Relaxed structures from a DFT study of the I2 stacking fault on (0001) in a random hcp Ru0.917W0.083 alloy

They can include metastable forms and reference structures, such as a clean host or a free molecule. Learned potentials proposed many of the starting structures, and made any amorphous part.

The alloy (Ru66W6), relaxed in r2SCAN:
72
Lattice="8.149 -4.7048 0 0 9.4097 0 -1.3582 -0.7841 12.9388" pbc="T T T"
Ru 4.07 -2.356 1.102
Ru 6.788 -2.359 1.102
Ru 0.009 0.016 1.113
Ru 2.703 -0.001 1.1
Ru 5.422 -0.01 1.107
Ru 1.356 2.334 1.112
Ru 4.074 2.347 1.076
Ru 6.794 2.369 1.079
Ru -0.012 4.705 1.067
W 2.721 4.705 1.098
Ru 5.454 4.725 1.126
Ru 1.347 7.069 1.106
Ru 6.798 -3.909 3.249
Ru 2.71 -1.565 3.226
Ru 5.449 -1.573 3.233
Ru 4.077 0.798 3.244
W 6.806 0.793 3.181
Ru 0.001 3.127 3.236
Ru 2.719 3.127 3.245
Ru 5.418 3.135 3.237
Ru 1.368 5.513 3.246
Ru 0.013 7.842 3.248
Ru 1.366 0.79 3.255
Ru 4.08 5.494 3.261
Ru 2.705 4.71 5.348
Ru 6.805 -2.359 5.36
Ru 4.051 -2.343 5.356
Ru -0.01 -0.001 5.362
Ru 2.714 -0.012 5.353
W 5.413 -0.011 5.432
Ru 1.347 2.353 5.382
Ru 4.094 2.357 5.366
Ru 6.782 2.364 5.366
Ru 0.007 4.692 5.364
Ru 5.444 4.696 5.368
Ru 1.357 7.062 5.374
Ru 6.81 -3.909 7.526
Ru 2.699 -1.571 7.525
Ru 1.358 0.777 7.539
Ru 4.059 0.786 7.541
Ru 6.802 0.787 7.517
Ru -0.004 3.131 7.531
Ru 2.726 3.128 7.501
Ru 5.425 3.125 7.539
Ru 1.353 5.502 7.541
W 4.072 5.49 7.537
Ru 0.012 7.847 7.535
Ru 5.447 -1.582 7.558
Ru 4.086 2.346 9.643
Ru 6.79 -2.368 9.655
Ru 4.061 -2.344 9.666
Ru -0.017 -0.005 9.667
Ru 2.722 -0.013 9.664
Ru 5.43 0.005 9.654
W 1.359 2.352 9.665
Ru 6.789 2.355 9.657
Ru 0.008 4.707 9.651
Ru 2.708 4.71 9.669
Ru 5.433 4.698 9.658
Ru 1.355 7.055 9.653
Ru 6.807 -3.888 11.809
Ru 2.692 -1.579 11.794
Ru 5.447 -1.568 11.793
Ru 1.366 0.777 11.803
Ru 4.063 0.794 11.789
Ru 6.798 0.76 11.785
Ru -0.026 3.129 11.792
Ru 2.734 3.13 11.827
W 5.436 3.129 11.819
Ru 1.351 5.495 11.809
Ru 4.061 5.5 11.782
Ru 0.02 7.836 11.793

The alloy (Ru66W6), relaxed in r2SCAN:
72
Lattice="8.149 -4.7048 0 0 9.4097 0 0 -1.5683 12.9377" pbc="T T T"
Ru 6.813 -3.913 1.017
Ru 2.71 -1.57 1.003
Ru 5.447 -1.553 1.011
Ru 8.122 -1.584 1.008
Ru 1.341 0.776 1.022
Ru 4.069 0.794 1.02
Ru 6.784 0.799 1.001
Ru 2.711 3.121 0.997
Ru 5.417 3.099 1.038
Ru 1.351 5.503 1.015
W 4.084 5.497 1.022
Ru 0.009 7.827 1.022
Ru 8.144 -4.71 3.248
Ru 6.785 -2.351 3.239
Ru 6.783 2.369 3.248
W 0.06 4.722 3.17
Ru 4.077 -2.327 3.252
Ru 2.733 0.003 3.265
Ru 5.409 0.005 3.256
Ru 1.351 2.348 3.27
Ru 4.061 2.34 3.255
Ru 2.729 4.7 3.261
Ru 5.458 4.691 3.276
Ru 1.381 7.058 3.263
Ru 5.416 -3.131 5.384
Ru 1.351 -0.786 5.395
Ru 4.071 -0.797 5.392
W 6.783 -0.789 5.425
Ru 0.006 1.561 5.384
Ru 2.71 1.569 5.401
Ru 5.443 1.573 5.387
Ru 8.138 1.574 5.394
Ru 1.363 3.911 5.391
Ru 4.065 3.921 5.403
Ru 6.803 3.913 5.402
Ru 2.713 6.27 5.39
Ru 4.061 -2.353 7.522
Ru 6.803 -2.364 7.544
Ru 0.019 0.009 7.513
Ru 2.715 -0.009 7.511
Ru 5.422 -0.002 7.521
Ru 1.35 2.35 7.527
Ru 4.084 2.343 7.496
Ru 6.787 2.334 7.539
Ru 0.006 4.706 7.51
Ru 2.712 4.719 7.534
W 5.431 4.705 7.503
Ru 1.369 7.062 7.519
Ru 5.42 -3.121 9.694
Ru 1.345 -0.788 9.687
Ru 4.079 -0.791 9.698
Ru 6.788 -0.778 9.67
Ru 0 1.56 9.688
W 2.711 1.565 9.681
Ru 5.447 1.564 9.671
Ru 8.148 1.57 9.694
Ru 1.364 3.925 9.682
Ru 4.069 3.931 9.704
Ru 6.79 3.914 9.676
Ru 2.719 6.281 9.675
Ru 4.065 -2.35 11.822
Ru 6.796 -2.345 11.804
Ru 0.019 0.005 11.804
Ru 2.713 -0.01 11.817
Ru 5.432 -0.01 11.799
Ru 8.143 -0.009 11.794
Ru 1.357 2.357 11.814
Ru 4.065 2.367 11.827
W 6.781 2.357 11.844
Ru 2.719 4.717 11.799
Ru 5.431 4.712 11.796
Ru 1.367 7.067 11.812

The alloy (Ru66W6), relaxed in r2SCAN:
72
Lattice="8.149 -4.7048 0 0 9.4097 0 1.3582 -0.7841 12.9355" pbc="T T T"
Ru 6.795 -3.915 1.027
Ru 2.714 -1.56 1.037
Ru 5.428 -1.558 1.017
Ru 8.143 -1.569 1.03
Ru 1.355 0.783 1.031
Ru 4.078 0.783 1.03
Ru 6.792 0.782 1.016
Ru 2.701 3.134 1.019
Ru 5.441 3.125 1.043
Ru 8.152 3.133 1.025
Ru 1.352 5.479 1.023
W 4.081 5.492 1.032
Ru 2.722 1.578 3.146
Ru 6.787 3.946 3.15
Ru 5.439 -3.106 3.18
Ru 8.157 -3.121 3.176
Ru 1.372 -0.769 3.173
Ru 4.091 -0.792 3.163
Ru 6.782 -0.786 3.16
Ru 5.412 1.556 3.172
W 8.149 1.619 3.161
Ru 1.375 3.921 3.164
Ru 4.046 3.902 3.178
Ru 2.719 6.267 3.183
Ru 6.793 -2.358 5.385
Ru 2.708 -0.033 5.408
Ru 5.433 0.002 5.395
W 8.145 -0.044 5.445
Ru 1.346 2.329 5.393
Ru 4.085 2.352 5.434
Ru 6.78 2.364 5.398
Ru 2.73 4.713 5.387
Ru 5.416 4.683 5.4
Ru 8.163 4.695 5.409
Ru 1.374 7.068 5.416
Ru 4.067 7.055 5.412
Ru 5.422 -1.566 7.541
Ru 1.377 0.793 7.54
Ru 4.076 0.774 7.542
Ru 6.79 0.781 7.548
Ru 2.706 3.14 7.542
Ru 5.444 3.13 7.541
Ru 8.146 3.122 7.547
W 6.789 5.488 7.534
Ru 2.726 -1.565 7.552
Ru 8.166 -1.575 7.56
Ru 1.359 5.485 7.554
Ru 4.069 5.5 7.553
W 4.067 2.345 9.643
Ru 4.084 -2.347 9.662
Ru 6.777 -2.342 9.673
Ru 2.707 -0.002 9.673
Ru 5.443 -0.006 9.679
Ru 8.147 0.005 9.67
Ru 1.354 2.337 9.684
Ru 6.808 2.344 9.67
Ru 2.722 4.71 9.667
Ru 5.423 4.715 9.699
Ru 8.15 4.698 9.656
Ru 1.361 7.057 9.678
Ru 6.788 -3.912 11.814
Ru 2.733 -1.554 11.828
Ru 8.159 -1.568 11.833
Ru 1.375 0.796 11.849
Ru 4.074 0.775 11.847
Ru 6.789 0.778 11.834
Ru 2.709 3.137 11.831
W 8.134 3.14 11.844
Ru 1.355 5.476 11.837
Ru 4.068 5.509 11.835
Ru 5.419 -1.567 11.852
Ru 5.418 3.144 11.857

The alloy (Ru66W6), relaxed in r2SCAN:
72
Lattice="8.149 -4.7048 0 0 9.4097 0 -1.3582 0.7841 12.9373" pbc="T T T"
Ru 5.423 -1.557 1.039
Ru 2.7 3.13 1.042
Ru 1.365 5.478 1.041
Ru 0.004 7.845 1.05
Ru 6.802 -3.922 1.063
Ru 2.722 -1.557 1.051
Ru 1.358 0.785 1.065
Ru 4.078 0.779 1.056
Ru 6.788 0.781 1.057
Ru 0 3.13 1.051
Ru 5.446 3.121 1.057
W 4.081 5.493 1.072
Ru 5.44 -3.135 3.179
Ru 1.375 -0.776 3.181
Ru 4.08 -0.781 3.183
Ru 6.805 -0.792 3.171
Ru 0.009 1.576 3.181
Ru 2.72 1.567 3.171
Ru 5.434 1.575 3.189
Ru 1.353 3.913 3.181
Ru 4.07 3.912 3.176
Ru 6.78 3.921 3.174
W 0.01 6.271 3.158
Ru 2.72 6.291 3.183
Ru 6.811 -3.917 5.318
Ru 5.432 -1.578 5.317
Ru 1.339 0.762 5.308
Ru 4.06 0.772 5.314
Ru 0.005 3.136 5.316
Ru 2.723 3.137 5.312
Ru 5.423 3.149 5.323
Ru 1.38 5.481 5.347
Ru 4.076 5.466 5.287
Ru 0.006 7.851 5.311
Ru 2.697 7.851 5.323
W 6.745 0.75 5.4
W 4.075 -2.334 7.547
Ru 6.814 -2.348 7.544
Ru 4.068 2.348 7.546
Ru 2.722 4.697 7.533
Ru -0.001 0.012 7.554
Ru 2.712 0.006 7.569
Ru 5.432 0.019 7.569
Ru 1.366 2.348 7.559
Ru 6.789 2.366 7.559
Ru 0.011 4.715 7.562
Ru 5.451 4.7 7.588
Ru 1.34 7.048 7.561
Ru 1.361 -0.781 9.691
Ru 4.063 -0.778 9.707
Ru 6.775 -0.796 9.698
Ru -0.012 1.566 9.695
Ru 2.726 1.569 9.699
Ru 5.428 1.572 9.718
W 1.356 3.911 9.691
Ru 4.082 3.908 9.676
Ru 6.798 3.916 9.714
Ru 0 6.284 9.703
Ru 2.708 6.283 9.718
Ru 5.427 6.275 9.691
Ru 4.069 -2.348 11.814
Ru 6.808 -2.343 11.834
Ru 0.017 0.012 11.812
Ru 2.704 0.006 11.836
Ru 5.444 -0.003 11.825
Ru 1.358 2.343 11.83
Ru 4.073 2.348 11.819
Ru 6.785 2.338 11.84
Ru -0.014 4.701 11.821
Ru 2.704 4.715 11.842
W 5.418 4.707 11.821
Ru 1.354 7.074 11.816

The alloy (Ru66W6), relaxed in r2SCAN:
72
Lattice="8.149 -4.7048 0 0 9.4097 0 0 1.5683 12.9379" pbc="T T T"
Ru 5.421 -1.552 1.031
Ru 1.357 0.78 1.046
Ru 4.073 0.778 1.037
Ru 6.786 0.779 1.046
Ru 0.001 3.131 1.038
Ru 2.7 3.132 1.034
Ru 1.361 5.475 1.029
W 4.084 5.487 1.043
Ru 0.002 7.851 1.028
Ru 2.724 7.856 1.045
Ru 5.441 3.129 1.053
Ru 6.801 5.491 1.055
Ru 4.072 -0.781 3.202
Ru 6.802 -0.798 3.196
Ru 0.012 1.576 3.206
Ru 2.72 1.567 3.206
Ru 5.43 1.573 3.215
Ru 1.351 3.907 3.204
Ru 4.075 3.91 3.215
Ru 6.779 3.914 3.184
W 0.022 6.275 3.166
Ru 2.724 6.294 3.202
Ru 5.436 6.277 3.233
Ru 1.376 8.634 3.219
Ru 5.411 -1.565 5.331
Ru 1.351 0.787 5.329
Ru 4.064 0.775 5.334
Ru 0.007 3.134 5.331
Ru 2.705 3.131 5.323
Ru 5.449 3.148 5.332
Ru 8.143 3.144 5.327
Ru 1.358 5.468 5.337
Ru 4.069 5.49 5.315
Ru 6.797 5.48 5.329
Ru 2.721 7.849 5.336
W 6.776 0.779 5.388
Ru 4.067 3.895 7.448
Ru 4.067 -0.779 7.459
Ru 6.802 -0.788 7.501
Ru 0 1.572 7.47
Ru 2.711 1.565 7.468
Ru 5.403 1.579 7.493
Ru 1.352 3.919 7.479
Ru 6.79 3.91 7.48
Ru 0.02 6.274 7.463
Ru 2.699 6.296 7.466
W 5.427 6.256 7.49
Ru 1.381 8.632 7.471
Ru 6.802 -2.329 9.702
Ru 2.706 -0.007 9.711
Ru 5.455 0.011 9.697
Ru 8.132 -0.012 9.724
Ru 1.333 2.347 9.719
Ru 4.079 2.351 9.721
Ru 6.776 2.359 9.731
W 2.733 4.705 9.675
Ru 5.447 4.661 9.692
Ru 1.371 7.085 9.719
Ru 4.08 7.076 9.74
Ru 0.016 9.402 9.713
Ru 1.374 0.792 11.847
Ru 1.353 5.484 11.849
W 6.775 5.497 11.846
Ru 2.712 7.852 11.84
Ru 5.428 -1.558 11.86
Ru 4.071 0.786 11.856
Ru 6.796 0.779 11.854
Ru 0.014 3.138 11.853
Ru 2.717 3.135 11.853
Ru 5.425 3.13 11.853
Ru 8.142 3.127 11.863
Ru 4.057 5.497 11.855

The alloy (Ru66W6), relaxed in r2SCAN:
72
Lattice="8.149 -4.7048 0 0 9.4097 0 1.3582 0.7841 12.9381" pbc="T T T"
W 4.085 5.48 1.049
Ru 5.42 -1.556 1.067
Ru 8.151 -1.567 1.07
Ru 1.355 0.779 1.06
Ru 4.074 0.779 1.071
Ru 6.786 0.778 1.065
Ru 2.705 3.137 1.08
Ru 5.441 3.136 1.067
Ru 8.145 3.15 1.056
Ru 1.367 5.472 1.061
Ru 6.799 5.488 1.086
Ru 2.721 7.854 1.07
W 8.17 1.573 3.138
Ru 8.161 -3.125 3.202
Ru 4.068 -0.783 3.18
Ru 6.807 -0.795 3.178
Ru 2.722 1.57 3.192
Ru 5.432 1.577 3.202
Ru 1.357 3.906 3.195
Ru 4.077 3.908 3.201
Ru 6.772 3.916 3.175
Ru 2.726 6.302 3.201
Ru 5.439 6.28 3.222
Ru 1.375 8.632 3.203
Ru 1.348 0.781 5.345
Ru 4.061 5.488 5.326
Ru 5.406 -1.561 5.352
Ru 8.157 -1.578 5.355
Ru 4.069 0.769 5.351
W 6.773 0.774 5.421
Ru 2.705 3.138 5.372
Ru 5.448 3.143 5.365
Ru 8.14 3.146 5.359
Ru 1.362 5.472 5.363
Ru 6.801 5.475 5.358
Ru 2.719 7.848 5.373
Ru 8.156 -3.127 7.488
Ru 4.063 -0.785 7.48
Ru 6.801 -0.801 7.505
Ru 2.718 1.569 7.477
Ru 5.413 1.577 7.506
Ru 8.16 1.575 7.475
Ru 1.356 3.916 7.485
Ru 4.079 3.909 7.471
Ru 6.782 3.909 7.478
Ru 2.714 6.284 7.493
W 5.437 6.27 7.487
Ru 1.366 8.623 7.485
Ru 8.154 -1.571 9.634
Ru 1.366 0.772 9.602
Ru 4.065 0.771 9.631
Ru 6.804 0.787 9.592
W 2.717 3.13 9.632
Ru 5.458 3.141 9.641
Ru 8.153 3.133 9.631
Ru 1.349 5.494 9.626
Ru 4.077 5.504 9.643
Ru 6.787 5.485 9.636
Ru 2.712 7.845 9.611
Ru 5.422 -1.569 9.651
Ru 5.404 4.69 11.842
W 8.13 4.724 11.841
Ru 4.061 7.068 11.849
Ru 6.8 -2.333 11.859
Ru 2.739 0.014 11.86
Ru 5.427 0.016 11.875
Ru 8.159 -0.014 11.867
Ru 4.088 2.342 11.88
Ru 6.768 2.345 11.861
Ru 1.353 2.366 11.887
Ru 2.705 4.716 11.856
Ru 1.37 7.04 11.892
